Computed properties of Bi3SbS4Te2 (Cm)

This crystal was built from Bi2S2Te (R3m; itself a constructed crystal) by replacing 25% of the Bi by Sb in an ordered pattern.

Method
Structure relaxed by rVV10 in a DFT program. Relaxed separately: the hybrid HSE06+D3(BJ) and the machine-learned potential PET-OMAD-S+D3(BJ).

Computing times, on virtual CPUs of a shared AMD EPYC server
Method | k-points | One run
rVV10 | 6×4×6 | 93 s on 1 CPU
r2SCAN+D3(BJ) | 6×4×6 | 75 s on 1 CPU
r2SCAN0 | 4×2×4 | 2.3 min on 2 CPUs
HSE06+D3(BJ) | 4×2×4 | 71 s on 2 CPUs
PET-OMAD-S+D3(BJ) | n/a | under 1 s on 1 CPU
One run is the wall time to compute the 10-atom cell from scratch, at fixed geometry with those k-points, plus any analysis of its bands, orbitals and charges, which differs between methods. Semilocal runs correct the energies, forces and stresses of HSE06+D3(BJ) for a coarse k-mesh, and a single run's time leaves them out.

Spin-orbit coupling is left out of the properties listed below, though the crystal holds Bi, Sb and Te. The formation energy's elemental references include the S8 molecule. HSE06+D3(BJ): In tests on layered crystals, this functional made a layer's own lattice about 1% too small, and put the layers about 3% too close. The HSE06+D3(BJ) k-mesh is coarse, which can put its gap about 0.05 eV off. The geometry comes from the rVV10 functional, which tends to make lattice constants too large, by up to about 3%.

Structure
The crystal is monoclinic (Cm). Its primitive cell in POSCAR format:
Bi3SbS4Te2
1.0
2.0942 -3.6272 0
6.2881 3.6304 -0.0009
-2.0961 1.208 9.5809
S Te Sb Bi
4 2 1 3
Direct
0.0902 0.6946 0.1803
0.5896 0.1985 0.1792
0.2568 0.0841 0.5135
0.7576 0.5876 0.5152
0.8978 0.2948 0.7955
0.3984 0.8038 0.7968
0.9899 0.9989 0.9797
0.4955 0.4969 0.9909
0.683 0.8938 0.366
0.1819 0.3938 0.3637

Stability
At 0 K, rVV10 finds no imaginary vibration at the zone centre.

Properties
Property | rVV10 | HSE06+D3(BJ) | PET-OMAD-S+D3(BJ)
Band gap (eV) | 0.54 | 0.91 | n/a
Formation energy (eV/atom) | −0.388 | −0.386 | −0.395
Volume per atom (Å³) | 29.14 | 26.55 | 25.90
Bulk modulus (GPa) | 38 | n/a | 48

In rVV10 the gap is direct in this ordered cell; the conduction edge is mainly Bi p and Te p. r2SCAN0 typically makes a semiconductor's gap 0.7 eV too wide. The hybrid r2SCAN0 in a DFT program disagrees on the band gap, giving 1.57 eV.